Relaxed structures from a DFT study of these cases:
- solid Rh(C8H12)(C7H7O) (C8H12 has SMILES CC1=C(C)C(C)=C1C, C7H7O has SMILES CC([O-])=C1C=CC=C1); molecular crystal, 2 formula units per primitive cell, hypothetical packing copied from the Co analogue
- gaseous Rh(C8H12)(C7H7O) (C8H12 has SMILES CC1=C(C)C(C)=C1C, C7H7O has SMILES CC([O-])=C1C=CC=C1); 2 formula units per primitive cell, hypothetical packing copied from the Co analogue

They can include metastable forms, forms that only their symmetry keeps from distorting, and reference structures, such as a clean host or a free molecule. Many lattices were held, and may come from another functional.

The crystal (Rh(C8H12)(C7H7O)), relaxed in rev-vdW-DF2 with the lattice free:
{"group": "P-1", "cell": {"a": 7.824, "b": 8.407, "c": 11.555, "alpha": 92.53, "beta": 105.65, "gamma": 111.46}, "sites": [["C", "2i", 0.0067, 0.9721, 0.1795], ["C", "2i", 0.0118, 0.5082, 0.181], ["C", "2i", 0.0178, 0.6783, 0.2146], ["C", "2i", 0.0297, 0.2103, 0.8715], ["C", "2i", 0.0697, 0.4431, 0.2898], ["C", "2i", 0.0831, 0.7163, 0.3464], ["C", "2i", 0.1136, 0.5708, 0.3919], ["C", "2i", 0.2864, 0.2081, 0.5011], ["C", "2i", 0.384, 0.2262, 0.6333], ["C", "2i", 0.3938, 0.9216, 0.7001], ["C", "2i", 0.4288, 0.1085, 0.715], ["C", "2i", 0.446, 0.3611, 0.7385], ["C", "2i", 0.4481, 0.5383, 0.7542], ["C", "2i", 0.4568, 0.7505, 0.0451], ["C", "2i", 0.4902, 0.2438, 0.8208], ["H", "2i", 0.0117, 0.9518, 0.8943], ["H", "2i", 0.0261, 0.5572, 0.9111], ["H", "2i", 0.0828, 0.3189, 0.2941], ["H", "2i", 0.095, 0.0329, 0.7691], ["H", "2i", 0.0989, 0.8325, 0.4011], ["H", "2i", 0.1274, 0.1577, 0.4803], ["H", "2i", 0.1539, 0.0368, 0.2434], ["H", "2i", 0.1615, 0.5586, 0.4874], ["H", "2i", 0.2503, 0.8398, 0.7065], ["H", "2i", 0.3136, 0.5365, 0.7686], ["H", "2i", 0.3204, 0.1183, 0.4477], ["H", "2i", 0.3323, 0.334, 0.469], ["H", "2i", 0.3708, 0.8285, 0.0152], ["H", "2i", 0.371, 0.6162, 0.9984], ["H", "2i", 0.4011, 0.8777, 0.6108], ["H", "2i", 0.413, 0.199, 0.9848], ["H", "2i", 0.4295, 0.3789, 0.1672], ["H", "2i", 0.4629, 0.5978, 0.6723], ["H", "2i", 0.4982, 0.1039, 0.2284], ["O", "2i", 0.1003, 0.2647, 0.9828], ["Rh", "2i", 0.3154, 0.6843, 0.2811]]}

A free molecule (15 C, 19 H, 1 O and 1 Rh atoms), relaxed in rev-vdW-DF2:
36
pbc="F F F"
H 3.104 1.287 -2.957
H 2.412 2.856 -2.44
H 1.353 1.426 -2.713
H -2.709 1.725 -1.645
H -1.655 0.58 -2.511
H -0.965 2.05 -1.774
H -1.478 2.818 1.843
H 0.063 2.74 0.945
H -0.067 1.986 2.547
H -3.707 -1.808 -0.313
H -2.359 -2.9 0.088
H -2.41 -2.094 -1.499
H -2.544 -0.786 3.275
H -0.784 -0.651 3.515
H -1.474 -2.125 2.79
H 1.25 -3.207 -0.869
H 1.942 -2.57 1.665
H 1.605 -1.028 -2.418
H 2.728 0.036 1.692
O 2.899 2.222 -0.049
C 2.527 1.386 -0.881
C 2.329 1.768 -2.336
C -1.711 1.251 -1.64
C -0.61 2.175 1.608
C -2.619 -1.962 -0.426
C -1.56 -1.028 2.832
C 1.603 -2.235 -0.531
C 1.969 -1.897 0.812
C 1.78 -1.082 -1.347
C 2.376 -0.533 0.835
C 2.271 -0.012 -0.506
C -1.479 0.51 -0.372
C -1.043 0.899 0.98
C -1.856 -0.814 0.132
C -1.423 -0.425 1.48
Rh 0.242 -0.558 0.188

A free molecule (15 C, 19 H, 1 O and 1 Rh atoms), relaxed in rev-vdW-DF2:
36
pbc="F F F"
H 0.841 2.978 -3.238
H 2.018 3.459 -1.977
H 0.345 2.961 -1.535
H -0.644 2.479 2.553
H -1.517 2.48 1.001
H 0.255 2.682 1.032
H 2.454 0.185 2.725
H 2.575 0.794 1.052
H 2.755 -0.942 1.377
H -3.067 -0.585 2.723
H -3.137 -1.601 1.262
H -3.346 0.163 1.131
H -0.002 -2.996 2.967
H 0.949 -3.202 1.476
H -0.819 -3.417 1.441
H -2.388 -1.125 -2.37
H -0.386 -2.923 -2.106
H -1.306 1.344 -2.441
H 1.965 -1.553 -2.007
O 2.883 1.09 -1.96
C 1.682 1.343 -2.111
C 1.193 2.776 -2.213
C -0.59 2.153 1.499
C 2.203 -0.036 1.672
C -2.791 -0.632 1.654
C -0.003 -2.82 1.876
C -1.328 -0.891 -2.298
C -0.266 -1.843 -2.157
C -0.758 0.413 -2.325
C 0.966 -1.135 -2.098
C 0.678 0.275 -2.209
C -0.418 0.679 1.404
C 0.739 -0.228 1.498
C -1.324 -0.471 1.473
C -0.171 -1.375 1.569
Rh -0.239 -0.479 -0.341
